Relaxed structures from a DFT study of Cr on Al's site in Al (Fm-3m)

They can include metastable forms and reference structures, such as a clean host or a free molecule. Learned potentials proposed many of the starting structures, and made any amorphous part.

A periodic cell (Al215Cr, net moment 2.9 μB), relaxed in r2SCAN:
216
Lattice="0 11.9864 11.9864 11.9864 0 11.9864 11.9864 11.9864 0" pbc="T T T"
Cr 0 0 0
Al 1.97 1.97 0
Al 3.992 3.992 0
Al 5.993 5.993 0
Al 7.994 7.994 0
Al 10.016 10.016 0
Al 1.97 0 1.97
Al 0 1.97 1.97
Al 5.992 3.996 1.999
Al 3.996 5.992 1.999
Al 7.991 5.995 1.999
Al 5.995 7.991 1.999
Al 11.986 10.016 1.97
Al 10.016 11.986 1.97
Al 3.992 0 3.992
Al 5.992 1.999 3.996
Al 0 3.992 3.992
Al 3.99 3.99 3.99
Al 7.99 3.997 3.997
Al 1.999 5.992 3.996
Al 5.993 5.993 3.997
Al 9.987 5.995 3.996
Al 3.997 7.99 3.997
Al 7.997 7.997 3.99
Al 11.986 7.994 3.992
Al 5.995 9.987 3.996
Al 9.999 9.999 3.986
Al 13.974 9.999 3.986
Al 7.994 11.986 3.992
Al 11.986 11.986 4.015
Al 9.999 13.974 3.986
Al 13.974 13.974 3.986
Al 5.993 0 5.993
Al 3.996 1.999 5.992
Al 7.991 1.999 5.995
Al 1.999 3.996 5.992
Al 5.993 3.997 5.993
Al 9.987 3.996 5.995
Al 0 5.993 5.993
Al 3.997 5.993 5.993
Al 7.99 5.993 5.993
Al 11.986 5.993 5.993
Al 1.999 7.991 5.995
Al 5.993 7.99 5.993
Al 9.987 7.991 5.992
Al 3.996 9.987 5.995
Al 7.991 9.987 5.992
Al 11.986 9.987 6
Al 5.993 11.986 5.993
Al 9.987 11.986 6
Al 13.985 11.986 6
Al 11.986 13.985 6
Al 7.994 0 7.994
Al 5.995 1.999 7.991
Al 3.997 3.997 7.99
Al 7.997 3.99 7.997
Al 11.986 3.992 7.994
Al 1.999 5.995 7.991
Al 5.993 5.993 7.99
Al 9.987 5.992 7.991
Al 0 7.994 7.994
Al 3.99 7.997 7.997
Al 7.99 7.99 7.99
Al 11.986 7.989 7.989
Al 5.992 9.987 7.991
Al 9.987 9.987 7.99
Al 13.985 9.987 7.99
Al 3.992 11.986 7.994
Al 7.989 11.986 7.989
Al 11.986 11.986 7.995
Al 15.984 11.986 7.989
Al 9.987 13.985 7.99
Al 13.985 13.985 7.99
Al 11.986 15.984 7.989
Al 10.016 0 10.016
Al 11.986 1.97 10.016
Al 5.995 3.996 9.987
Al 9.999 3.986 9.999
Al 13.974 3.986 9.999
Al 3.996 5.995 9.987
Al 7.991 5.992 9.987
Al 11.986 6 9.987
Al 5.992 7.991 9.987
Al 9.987 7.99 9.987
Al 13.985 7.99 9.987
Al 0 10.016 10.016
Al 3.986 9.999 9.999
Al 7.99 9.987 9.987
Al 11.986 9.989 9.989
Al 15.983 9.987 9.987
Al 19.987 9.999 9.999
Al 1.97 11.986 10.016
Al 6 11.986 9.987
Al 9.989 11.986 9.989
Al 13.984 11.986 9.989
Al 17.973 11.986 9.987
Al 3.986 13.974 9.999
Al 7.99 13.985 9.987
Al 11.986 13.984 9.989
Al 15.983 13.985 9.987
Al 19.987 13.974 9.999
Al 9.987 15.983 9.987
Al 13.985 15.983 9.987
Al 11.986 17.973 9.987
Al 9.999 19.987 9.999
Al 13.974 19.987 9.999
Al 10.016 1.97 11.986
Al 7.994 3.992 11.986
Al 11.986 4.015 11.986
Al 5.993 5.993 11.986
Al 9.987 6 11.986
Al 13.985 6 11.986
Al 3.992 7.994 11.986
Al 7.989 7.989 11.986
Al 11.986 7.995 11.986
Al 15.984 7.989 11.986
Al 1.97 10.016 11.986
Al 6 9.987 11.986
Al 9.989 9.989 11.986
Al 13.984 9.989 11.986
Al 17.973 9.987 11.986
Al 4.015 11.986 11.986
Al 7.995 11.986 11.986
Al 11.986 11.986 11.986
Al 15.978 11.986 11.986
Al 19.958 11.986 11.986
Al 6 13.985 11.986
Al 9.989 13.984 11.986
Al 13.984 13.984 11.986
Al 17.973 13.985 11.986
Al 7.989 15.984 11.986
Al 11.986 15.978 11.986
Al 15.984 15.984 11.986
Al 9.987 17.973 11.986
Al 13.985 17.973 11.986
Al 11.986 19.958 11.986
Al 9.999 3.986 13.974
Al 13.974 3.986 13.974
Al 11.986 6 13.985
Al 9.987 7.99 13.985
Al 13.985 7.99 13.985
Al 3.986 9.999 13.974
Al 7.99 9.987 13.985
Al 11.986 9.989 13.984
Al 15.983 9.987 13.985
Al 19.987 9.999 13.974
Al 6 11.986 13.985
Al 9.989 11.986 13.984
Al 13.984 11.986 13.984
Al 17.973 11.986 13.985
Al 3.986 13.974 13.974
Al 7.99 13.985 13.985
Al 11.986 13.984 13.984
Al 15.983 13.985 13.985
Al 19.987 13.974 13.974
Al 9.987 15.983 13.985
Al 13.985 15.983 13.985
Al 17.981 15.982 13.985
Al 11.986 17.973 13.985
Al 15.982 17.981 13.985
Al 19.977 17.978 13.985
Al 9.999 19.987 13.974
Al 13.974 19.987 13.974
Al 17.978 19.977 13.985
Al 11.986 7.989 15.984
Al 9.987 9.987 15.983
Al 13.985 9.987 15.983
Al 7.989 11.986 15.984
Al 11.986 11.986 15.978
Al 15.984 11.986 15.984
Al 9.987 13.985 15.983
Al 13.985 13.985 15.983
Al 17.981 13.985 15.982
Al 11.986 15.984 15.984
Al 15.983 15.983 15.983
Al 19.983 15.976 15.976
Al 13.985 17.981 15.982
Al 17.98 17.98 15.983
Al 21.974 17.978 15.982
Al 15.976 19.983 15.976
Al 19.976 19.976 15.983
Al 17.978 21.974 15.982
Al 11.986 9.987 17.973
Al 9.987 11.986 17.973
Al 13.985 11.986 17.973
Al 11.986 13.985 17.973
Al 15.982 13.985 17.981
Al 19.977 13.985 17.978
Al 13.985 15.982 17.981
Al 17.98 15.983 17.98
Al 21.974 15.982 17.978
Al 15.983 17.98 17.98
Al 19.976 17.98 17.98
Al 13.985 19.977 17.978
Al 17.98 19.976 17.98
Al 21.974 19.977 17.981
Al 15.982 21.974 17.978
Al 19.977 21.974 17.981
Al 9.999 9.999 19.987
Al 13.974 9.999 19.987
Al 11.986 11.986 19.958
Al 9.999 13.974 19.987
Al 13.974 13.974 19.987
Al 17.978 13.985 19.977
Al 15.976 15.976 19.983
Al 19.976 15.983 19.976
Al 13.985 17.978 19.977
Al 17.98 17.98 19.976
Al 21.974 17.981 19.977
Al 15.983 19.976 19.976
Al 19.983 19.983 19.983
Al 17.981 21.974 19.977
Al 17.978 15.982 21.974
Al 15.982 17.978 21.974
Al 19.977 17.981 21.974
Al 17.981 19.977 21.974
